Relaxed surfaces of Co6O12H5 (P-1)

Miller indices refer to the conventional cell with roughly a = 4.9 Å, b = 8.5 Å, c = 4.6 Å, alpha = 90.0°, beta = 110.8°, gamma = 90.0°. A slab's termination, or an adsorbate's site, needn't be the most stable one. Unless it was free, the lattice is the bulk crystal's, which may come from another functional.

A (001) slab with H added as an adsorbate (24 Co, 21 H and 48 O atoms, net moment 1 μB), relaxed in r2SCAN+U with the first 29 atoms held:
93
Lattice="9.8589 0 0 4.9261 8.5454 0 0 0 22.7464" pbc="T T F"
H 2.328 1.444 5.949
H 4.9 0.029 5.961
H 7.398 1.596 5.986
H 9.806 5.628 5.97
H 4.926 5.675 5.969
O 4.907 0.031 6.922
O 2.435 1.449 6.906
O 7.38 1.482 6.941
O 4.927 5.702 6.932
O 9.824 5.71 6.928
O 12.3 7.129 6.922
O 9.851 0.058 6.953
O 9.837 2.849 6.972
O 4.933 2.88 6.966
O 7.381 4.291 6.976
O 12.327 4.326 6.961
O 7.375 7.152 6.952
Co 5.738 1.49 7.923
Co 10.635 1.465 7.894
Co 3.272 2.912 7.883
Co 8.211 2.924 7.934
Co 5.77 4.251 7.915
Co 10.675 4.263 7.905
Co 8.167 5.704 7.908
Co 13.081 5.742 7.888
Co 10.713 7.149 7.895
Co 5.738 7.186 7.887
Co 8.154 8.53 7.901
Co 13.131 8.523 7.882
O 1.622 0.041 8.85
O 6.563 0.008 8.848
O 11.474 2.838 8.793
O 11.503 5.745 8.837
O 13.905 7.113 8.758
O 9.034 1.432 8.881
O 4.08 1.45 8.862
O 6.556 2.868 8.897
O 4.071 4.302 8.875
O 9.029 4.301 8.891
O 6.551 5.733 8.875
O 9.027 7.16 8.858
H 9.105 1.422 9.914
H 4.076 1.475 9.892
H 4.059 4.291 9.899
H 6.564 5.738 9.901
H 9.042 7.165 9.902
H 6.617 0.001 10.317
H 6.597 2.848 10.335
H 9.073 4.26 10.283
H 1.636 0.061 10.413
H 11.595 5.713 10.364
O 9.075 7.137 11.35
O 1.685 0.038 11.424
O 6.631 0.019 11.36
O 9.111 1.431 11.411
O 4.133 1.463 11.407
O 6.619 2.851 11.383
O 4.167 4.284 11.418
O 9.096 4.265 11.357
O 6.596 5.7 11.391
O 11.578 5.697 11.38
O 4.185 7.136 11.427
O 1.725 2.862 11.485
Co 7.49 1.477 12.336
Co 7.482 4.296 12.34
Co 9.882 5.752 12.319
Co 7.436 7.074 12.337
Co 12.377 7.104 12.336
Co 9.907 8.516 12.311
Co 2.546 1.502 12.399
Co 4.934 2.861 12.358
Co 9.907 2.857 12.36
Co 2.562 4.268 12.393
Co 4.957 5.752 12.363
Co 4.981 8.518 12.367
O 5.806 1.424 13.316
O 8.264 2.862 13.3
O 5.829 4.284 13.332
O 10.718 4.33 13.334
O 3.374 5.748 13.301
O 8.275 5.704 13.277
O 5.785 7.106 13.306
O 10.72 7.131 13.266
O 8.292 8.496 13.335
O 13.183 8.544 13.337
O 0.871 1.442 13.386
O 3.368 2.87 13.363
H 5.798 1.427 14.276
H 10.711 1.48 14.345
H 5.845 4.366 14.29
H 10.65 4.44 14.286
H 8.389 8.312 14.274
H 13.182 8.445 14.293

A (001) slab (24 Co, 20 H and 48 O atoms), relaxed in r2SCAN+U with the first 29 atoms held:
92
Lattice="9.8589 0 0 4.9261 8.5454 0 0 0 22.7464" pbc="T T F"
H 2.328 1.444 5.949
H 4.9 0.029 5.961
H 7.398 1.596 5.986
H 9.806 5.628 5.97
H 4.926 5.675 5.969
O 4.907 0.031 6.922
O 2.435 1.449 6.906
O 7.38 1.482 6.941
O 4.927 5.702 6.932
O 9.824 5.71 6.928
O 12.3 7.129 6.922
O 9.851 0.058 6.953
O 9.837 2.849 6.972
O 4.933 2.88 6.966
O 7.381 4.291 6.976
O 12.327 4.326 6.961
O 7.375 7.152 6.952
Co 5.738 1.49 7.923
Co 10.635 1.465 7.894
Co 3.272 2.912 7.883
Co 8.211 2.924 7.934
Co 5.77 4.251 7.915
Co 10.675 4.263 7.905
Co 8.167 5.704 7.908
Co 13.081 5.742 7.888
Co 10.713 7.149 7.895
Co 5.738 7.186 7.887
Co 8.154 8.53 7.901
Co 13.131 8.523 7.882
O 1.623 0.042 8.849
O 6.563 0.007 8.849
O 11.477 2.84 8.801
O 11.503 5.745 8.838
O 13.906 7.113 8.757
O 4.08 1.448 8.862
O 9.035 1.431 8.88
O 6.554 2.868 8.897
O 4.073 4.303 8.877
O 9.029 4.303 8.883
O 6.551 5.733 8.876
O 9.028 7.16 8.862
H 9.096 1.42 9.927
H 4.077 1.467 9.88
H 4.064 4.289 9.901
H 6.565 5.732 9.905
H 9.048 7.161 9.905
H 6.584 2.842 10.349
H 9.064 4.271 10.314
H 11.538 8.53 10.342
H 1.646 0.046 10.366
H 11.598 5.715 10.376
O 1.695 0.016 11.385
O 6.624 0.002 11.379
O 9.098 1.422 11.38
O 4.126 1.453 11.432
O 6.606 2.838 11.393
O 4.167 4.268 11.424
O 9.093 4.266 11.365
O 6.597 5.686 11.389
O 11.579 5.691 11.39
O 4.171 7.114 11.438
O 9.084 7.127 11.362
O 1.748 2.837 11.471
Co 7.494 1.464 12.338
Co 7.484 4.281 12.346
Co 9.881 5.739 12.338
Co 7.433 7.06 12.334
Co 9.905 8.499 12.336
Co 2.492 1.497 12.374
Co 4.93 2.849 12.373
Co 9.915 2.813 12.351
Co 2.563 4.266 12.386
Co 4.96 5.749 12.364
Co 12.38 7.095 12.361
Co 5.004 8.539 12.352
O 8.286 0.012 13.332
O 0.902 1.422 13.304
O 5.81 1.413 13.332
O 3.338 2.849 13.346
O 8.28 2.844 13.288
O 5.83 4.269 13.34
O 10.724 4.295 13.322
O 3.368 5.721 13.308
O 8.268 5.693 13.281
O 5.791 7.103 13.288
O 10.716 7.121 13.286
O 8.256 8.501 13.326
H 8.361 0.008 14.291
H 5.819 1.407 14.293
H 10.686 4.312 14.283
H 5.854 4.354 14.298
H 8.247 8.393 14.283
